Relaxed crystal structures

RaO2 (I4/mmm), relaxed in r2SCAN+rVV10:
{"group": "I4/mmm", "cell": {"a": 3.922, "c": 6.933}, "sites": [["Ra", "2a", 0, 0, 0], ["O", "4e", 0, 0, 0.3929]]}

TeO2 (P41212), relaxed in r2SCAN+rVV10:
{"group": "P4_12_12", "cell": {"a": 4.771, "c": 17.597}, "sites": [["Te", "8b", -0.1085, 0.0039, 0.4137], ["O", "8b", 0.2556, 0.1425, 0.3871], ["O", "8b", 0.7792, 0.1501, 0.5089]]}
